Relaxed structures: Pmmn Ag3Sn(100) on P3121 BaZnO2(0001)

2 cells of Ag3Sn(100) on 2 of BaZnO2(0001), with [010] along [11-20]; the film is strained by −1.7% and −2.6% in the plane and +2.9% along its normal. The learned potential PET-MAD placed the film on the substrate, for up to three pairs of terminations. DFT then relaxed up to 6 Å on each side of the interface, with the rest of the substrate held and the rest of the film rigid, and the same atoms of each slab alone.

The interface (30 Ag, 18 Ba, 36 O, 10 Sn and 18 Zn atoms), relaxed in r2SCAN+rVV10:
112
Lattice="5.8628 0 0 0 10.1546 0 0 0 44.8" pbc="T T F"
Ba 5.31 4.642 6.737
O 0.477 2.327 6.81
Ba 1.732 0.103 6.969
O 0.627 8.069 7.349
O 3.474 3.701 7.804
Zn 1.759 3.035 8.066
Zn 4.928 8.237 8.273
O 3.646 9.53 8.657
O 0.676 4.419 8.96
Ba 4.808 1.912 9.108
Ba 1.965 6.718 9.181
O 1.623 1.456 9.382
O 4.551 6.75 9.49
Zn 2.476 10.129 10.232
Zn 5.265 5.138 10.271
O 1.669 8.636 11.113
O 4.51 3.641 11.206
Ba 1.891 3.332 11.358
Ba 4.895 8.448 11.492
O 3.77 0.65 11.628
O 0.812 5.743 11.657
Zn 4.647 2.105 12.508
Zn 1.716 7.182 12.508
O 0.509 2.146 13.346
O 3.44 7.223 13.346
Ba 2.027 0 13.624
Ba 4.959 5.077 13.624
O 3.44 2.932 13.903
O 0.509 8.009 13.903
Zn 1.716 2.972 14.741
Zn 4.647 8.05 14.741
O 0.819 4.445 15.58
O 3.75 9.522 15.58
Ba 4.849 1.756 15.858
Ba 1.918 6.833 15.858
O 1.604 1.513 16.136
O 4.535 6.591 16.136
Zn 2.43 0 16.975
Zn 5.362 5.077 16.975
O 4.535 3.564 17.813
O 1.604 8.641 17.813
Ba 1.918 3.322 18.092
Ba 4.849 8.399 18.092
O 3.75 0.632 18.37
O 0.819 5.71 18.37
Zn 4.647 2.105 19.209
Zn 1.716 7.182 19.209
O 0.509 2.146 20.047
O 3.44 7.223 20.047
Ba 2.027 0 20.325
Ba 4.959 5.077 20.325
O 3.44 2.932 20.604
O 0.509 8.009 20.604
Zn 4.649 8.064 21.403
Zn 1.714 2.944 21.477
O 3.648 9.396 22.327
O 0.878 4.415 22.414
Ba 4.837 1.614 22.524
Ba 1.954 6.824 22.516
O 4.611 6.518 22.663
O 1.623 1.488 22.9
Zn 5.168 5.047 23.693
Zn 2.348 10.132 23.854
O 4.611 3.373 24.433
O 1.585 8.473 24.509
Ba 1.911 3.555 24.708
Ba 4.786 8.33 24.679
O 3.897 0.603 24.921
O 0.296 5.79 25.314
O 3.304 5.958 25.385
Zn 4.589 2.079 25.86
Zn 1.764 7.081 25.902
Sn 4.711 5.453 26.814
Ag 1.708 0.34 27.927
Ag 0.224 2.881 27.933
Sn 4.638 0.254 27.997
Ag 3.198 2.911 28.025
Ag 1.726 5.393 28.126
Ag 0.239 7.839 28.056
Ag 3.184 7.875 28.081
Ag 0.234 1.145 30.449
Ag 3.204 1.145 30.447
Sn 1.705 3.669 30.415
Ag 4.653 3.659 30.492
Ag 0.233 6.21 30.515
Ag 3.208 6.21 30.505
Ag 4.656 8.699 30.5
Sn 1.715 8.76 30.501
Ag 1.722 0.307 32.953
Sn 4.65 0.287 32.952
Ag 0.257 2.803 32.953
Ag 3.177 2.809 32.953
Ag 1.722 5.384 32.953
Sn 4.65 5.364 32.952
Ag 0.257 7.88 32.953
Ag 3.177 7.886 32.953
Ag 0.22 1.12 35.427
Ag 3.218 1.12 35.431
Sn 1.716 3.645 35.398
Ag 4.651 3.677 35.42
Ag 0.22 6.197 35.427
Ag 3.218 6.197 35.431
Sn 1.716 8.722 35.398
Ag 4.651 8.755 35.42
Ag 0.245 2.826 37.828
Ag 3.191 2.826 37.831
Ag 0.245 7.903 37.828
Ag 3.191 7.903 37.831
Ag 1.716 0.312 37.864
Ag 1.716 5.389 37.864
Sn 4.649 0.309 38.087
Sn 4.649 5.386 38.087

The strained slab of Pmmn Ag3Sn(100) alone (30 Ag and 10 Sn atoms), relaxed in r2SCAN+rVV10:
40
Lattice="5.8628 0 0 0 10.1546 0 0 0 24" pbc="T T F"
Sn 4.646 0.329 6.971
Sn 4.646 5.407 6.971
Ag 1.714 0.343 7.072
Ag 0.24 2.855 7.095
Ag 3.188 2.855 7.095
Ag 1.714 5.42 7.072
Ag 0.241 7.932 7.095
Ag 3.188 7.932 7.095
Ag 0.228 1.145 9.532
Ag 3.202 1.145 9.532
Sn 1.714 3.67 9.539
Ag 4.646 3.677 9.542
Ag 0.228 6.222 9.533
Ag 3.202 6.222 9.531
Sn 1.715 8.747 9.539
Ag 4.646 8.755 9.542
Ag 1.719 0.332 12.003
Sn 4.646 0.312 12.002
Ag 0.253 2.829 12.003
Ag 3.173 2.835 12.003
Ag 1.719 5.41 12.003
Sn 4.646 5.39 12.002
Ag 0.253 7.906 12.003
Ag 3.173 7.912 12.003
Sn 1.712 3.671 14.448
Sn 1.712 8.748 14.448
Ag 0.216 1.145 14.477
Ag 3.214 1.146 14.482
Ag 4.647 3.703 14.47
Ag 0.216 6.223 14.477
Ag 3.214 6.223 14.482
Ag 4.647 8.78 14.47
Ag 1.712 0.337 16.914
Ag 0.241 2.851 16.878
Ag 3.188 2.852 16.881
Ag 1.712 5.415 16.914
Ag 0.241 7.929 16.878
Ag 3.188 7.929 16.881
Sn 4.646 0.335 17.137
Sn 4.646 5.412 17.137

The interface (30 Ag, 18 Ba, 36 O, 10 Sn and 18 Zn atoms), relaxed in r2SCAN+rVV10:
112
Lattice="5.8628 0 0 0 10.1546 0 0 0 44.8" pbc="T T F"
O 5.829 4.322 6.621
O 3.321 9.894 6.715
Zn 1.423 3.203 6.791
Zn 3.98 8.304 6.848
Ba 4.511 1.972 7.328
O 2.862 4.275 7.26
Ba 1.396 6.399 7.396
O 4.568 6.869 7.669
O 1.214 1.614 7.798
Zn 4.553 4.903 7.966
Zn 2.217 0.091 8.387
O 1.621 8.682 9.297
O 4.619 3.694 9.496
O 3.691 0.719 9.758
Ba 1.882 3.459 9.783
O 0.877 5.792 9.845
Ba 4.9 8.518 9.816
Zn 4.649 2.127 10.687
Zn 1.766 7.203 10.676
O 0.509 2.146 11.579
O 3.44 7.223 11.579
Ba 2.027 0 11.857
Ba 4.959 5.077 11.857
O 3.44 2.932 12.135
O 0.509 8.009 12.135
Zn 1.716 2.972 12.974
Zn 4.647 8.05 12.974
O 0.819 4.445 13.812
O 3.75 9.522 13.812
Ba 4.849 1.756 14.091
Ba 1.918 6.833 14.091
O 1.604 1.513 14.369
O 4.535 6.591 14.369
Zn 2.43 0 15.207
Zn 5.362 5.077 15.207
O 4.535 3.564 16.046
O 1.604 8.641 16.046
Ba 1.918 3.322 16.324
Ba 4.849 8.399 16.324
O 3.75 0.632 16.603
O 0.819 5.71 16.603
Zn 4.647 2.105 17.441
Zn 1.716 7.182 17.441
O 0.509 2.146 18.28
O 3.44 7.223 18.28
Ba 2.027 0 18.558
Ba 4.959 5.077 18.558
O 3.44 2.932 18.836
O 0.509 8.009 18.836
Zn 1.716 2.972 19.675
Zn 4.647 8.05 19.675
O 0.791 4.384 20.564
O 3.757 9.499 20.571
Ba 4.882 1.723 20.747
O 4.491 6.49 20.899
Ba 1.888 6.814 20.861
O 1.673 1.561 21.139
Zn 2.45 0.011 21.937
Zn 5.175 5.01 21.877
O 4.583 3.398 22.804
O 1.59 8.714 22.847
Ba 1.956 3.586 23.008
Ba 4.774 8.181 23.032
O 0.538 5.805 23.161
O 3.737 0.579 23.491
O 3.323 6.182 23.813
Zn 4.889 1.901 24.052
Zn 1.713 7.022 24.148
O 0.517 2.341 25.077
Ba 1.785 10.123 25.115
Ba 4.993 5.133 25.162
O 0.453 7.757 25.399
Sn 0.471 2.479 27.389
Sn 0.495 7.612 27.512
Ag 3.401 2.526 27.996
Ag 1.905 5.032 28.063
Ag 3.419 7.615 28.095
Ag 4.897 10.126 28.095
Ag 4.92 5.003 28.345
Ag 1.897 10.102 28.319
Ag 1.912 3.357 30.537
Ag 0.461 0.807 30.637
Sn 3.419 0.852 30.567
Ag 4.871 3.339 30.629
Sn 3.38 5.909 30.576
Ag 1.934 8.432 30.645
Ag 4.892 8.444 30.58
Ag 0.484 5.862 30.658
Sn 0.47 2.541 33.071
Ag 3.398 2.561 33.072
Ag 1.943 5.064 33.072
Ag 4.863 5.057 33.072
Sn 0.47 7.618 33.071
Ag 3.398 7.638 33.072
Ag 1.943 10.141 33.072
Ag 4.863 10.135 33.072
Sn 3.404 0.822 35.517
Ag 0.469 0.854 35.539
Ag 4.9 3.374 35.546
Ag 0.469 5.932 35.539
Sn 3.404 5.899 35.517
Ag 4.9 8.451 35.546
Ag 1.902 3.374 35.55
Ag 1.902 8.451 35.55
Ag 1.929 0.003 37.949
Ag 4.875 0.003 37.947
Ag 1.929 5.08 37.949
Ag 4.875 5.08 37.947
Ag 3.404 2.566 37.983
Ag 3.404 7.643 37.983
Sn 0.471 2.563 38.206
Sn 0.471 7.641 38.206

The interface (30 Ag, 18 Ba, 36 O, 10 Sn and 18 Zn atoms), relaxed in r2SCAN+rVV10:
112
Lattice="5.8628 0 0 0 10.1546 0 0 0 46.08" pbc="T T F"
Ba 2.254 0.129 6.916
O 3.331 2.409 7.181
O 0.81 8.397 7.508
Zn 2.039 3.201 8.118
Zn 5.075 8.2 8.32
O 3.73 9.442 8.788
O 0.964 4.343 9.005
Ba 4.883 1.852 9.129
Ba 2.026 6.802 9.107
O 1.532 1.399 9.275
O 4.649 6.717 9.505
Zn 5.415 5.117 10.209
Zn 2.407 10.13 10.185
O 4.557 3.622 11.093
O 1.649 8.645 11.117
Ba 1.922 3.298 11.377
Ba 4.873 8.479 11.462
O 3.71 0.707 11.573
O 0.862 5.687 11.673
Zn 4.647 2.105 12.476
Zn 1.716 7.182 12.476
O 0.509 2.146 13.315
O 3.44 7.223 13.315
Ba 2.027 0 13.593
Ba 4.959 5.077 13.593
O 3.44 2.932 13.871
O 0.509 8.009 13.871
Zn 1.716 2.972 14.71
Zn 4.647 8.05 14.71
O 0.819 4.445 15.549
O 3.75 9.522 15.549
Ba 4.849 1.756 15.827
Ba 1.918 6.833 15.827
O 1.604 1.513 16.105
O 4.535 6.591 16.105
Zn 2.43 0 16.944
Zn 5.362 5.077 16.944
O 4.535 3.564 17.782
O 1.604 8.641 17.782
Ba 1.918 3.322 18.061
Ba 4.849 8.399 18.061
O 3.75 0.632 18.339
O 0.819 5.71 18.339
Zn 4.647 2.105 19.177
Zn 1.716 7.182 19.177
O 0.509 2.146 20.016
O 3.44 7.223 20.016
Ba 2.027 0 20.294
Ba 4.959 5.077 20.294
O 3.44 2.932 20.573
O 0.509 8.009 20.573
Zn 1.713 2.909 21.427
Zn 4.664 8.121 21.403
O 0.781 4.363 22.244
O 3.761 9.558 22.293
Ba 1.992 6.704 22.418
Ba 4.771 1.85 22.632
O 1.559 1.425 22.825
O 4.625 6.706 22.789
Zn 5.368 5.115 23.532
Zn 2.39 10.075 23.709
O 4.142 3.86 24.249
O 1.606 8.459 24.355
Ba 4.895 8.498 24.699
Ba 1.836 2.999 24.864
O 3.696 0.729 25.026
O 0.809 5.634 25.045
Zn 1.894 7.036 25.624
Ba 4.801 4.772 26.501
O 3.548 7.122 26.479
Zn 4.556 1.258 26.581
O 0.084 2.462 26.747
Sn 3.319 7.567 28.508
Ag 0.376 2.55 29.021
Ag 0.4 7.602 28.995
Ag 1.838 10.044 29.04
Ag 4.722 10.051 28.991
Sn 3.254 2.514 29.159
Ag 1.867 5.116 29.22
Ag 4.74 5.173 29.534
Sn 0.338 0.753 31.445
Ag 3.27 0.736 31.584
Ag 1.782 3.312 31.586
Ag 4.722 3.273 31.617
Ag 1.825 8.43 31.597
Ag 4.728 8.41 31.563
Sn 0.391 5.913 31.712
Ag 3.25 5.874 31.744
Ag 0.336 2.518 34.082
Sn 3.272 2.498 34.081
Ag 1.802 5.015 34.083
Ag 4.745 5.021 34.082
Ag 0.336 7.596 34.082
Sn 3.272 7.576 34.081
Ag 1.802 10.092 34.083
Ag 4.745 10.098 34.082
Sn 0.343 0.779 36.527
Ag 3.271 0.812 36.549
Sn 0.343 5.856 36.527
Ag 3.271 5.889 36.549
Ag 1.839 3.331 36.556
Ag 4.704 3.332 36.56
Ag 1.839 8.409 36.556
Ag 4.704 8.409 36.56
Ag 0.343 2.523 38.993
Ag 1.814 5.037 38.957
Ag 4.73 5.038 38.96
Ag 0.343 7.601 38.993
Ag 1.814 10.114 38.957
Ag 4.73 10.115 38.96
Sn 3.272 2.521 39.216
Sn 3.272 7.598 39.216
